Relaxed crystal structures

Ca2Ta15O32 (R-3), relaxed in r2SCAN:
{"group": "R-3", "cell": {"a": 7.774, "c": 35.288}, "sites": [["Ca", "6c", 0, 0, 0.3473], ["Ta", "3a", 0, 0, 0], ["Ta", "6c", 0, 0, 0.1381], ["Ta", "18f", 0.0248, 0.216, 0.5326], ["Ta", "18f", 0.0691, 0.4678, 0.4001], ["O", "6c", 0, 0, 0.2386], ["O", "18f", 0.0198, 0.22, 0.0316], ["O", "18f", 0.0339, 0.2376, 0.4311], ["O", "18f", 0.0546, 0.2261, 0.2961], ["O", "18f", 0.059, 0.2373, 0.8969], ["O", "18f", 0.0689, 0.2373, 0.1666]]}

Sr2Ta15O32 (R-3), relaxed in r2SCAN:
{"group": "R-3", "cell": {"a": 7.781, "c": 35.2}, "sites": [["Sr", "6c", 0, 0, 0.3582], ["Ta", "3a", 0, 0, 0], ["Ta", "6c", 0, 0, 0.1383], ["Ta", "18f", 0.0241, 0.2155, 0.5327], ["Ta", "18f", 0.07, 0.4721, 0.3998], ["O", "6c", 0, 0, 0.2385], ["O", "18f", 0.0202, 0.2202, 0.0316], ["O", "18f", 0.0318, 0.2344, 0.4303], ["O", "18f", 0.0563, 0.2308, 0.2953], ["O", "18f", 0.0608, 0.2375, 0.8966], ["O", "18f", 0.0706, 0.2378, 0.1668]]}

K2Ta15O32 (P-1), relaxed in r2SCAN:
{"group": "P-1", "cell": {"a": 7.806, "b": 7.795, "c": 12.75, "alpha": 107.62, "beta": 107.91, "gamma": 59.92}, "sites": [["K", "2i", 0.3615, 0.3582, 0.0792], ["Ta", "1a", 0, 0, 0], ["Ta", "2i", 0.1381, 0.1354, 0.4117], ["Ta", "2i", 0.7203, 0.3213, 0.5929], ["Ta", "2i", 0.5542, 0.7308, 0.6003], ["Ta", "2i", 0.3136, 0.5524, 0.5987], ["Ta", "2i", 0.9304, 0.4724, 0.1999], ["Ta", "2i", 0.8017, 0.9278, 0.2025], ["Ta", "2i", 0.4748, 0.7977, 0.2002], ["O", "2i", 0.235, 0.2396, 0.711], ["O", "2i", 0.238, 0.8201, 0.0953], ["O", "2i", 0.0399, 0.2349, 0.0961], ["O", "2i", 0.8253, 0.0368, 0.0976], ["O", "2i", 0.6421, 0.1983, 0.2988], ["O", "2i", 0.4624, 0.6396, 0.3009], ["O", "2i", 0.2005, 0.4582, 0.3005], ["O", "2i", 0.4668, 0.0558, 0.8721], ["O", "2i", 0.3479, 0.4697, 0.8725], ["O", "2i", 0.0545, 0.3501, 0.873], ["O", "2i", 0.069, 0.6598, 0.6858], ["O", "2i", 0.9542, 0.077, 0.6827], ["O", "2i", 0.6568, 0.9602, 0.6856], ["O", "2i", 0.3312, 0.9271, 0.501], ["O", "2i", 0.2419, 0.3264, 0.4993], ["O", "2i", 0.9275, 0.2429, 0.4984]]}
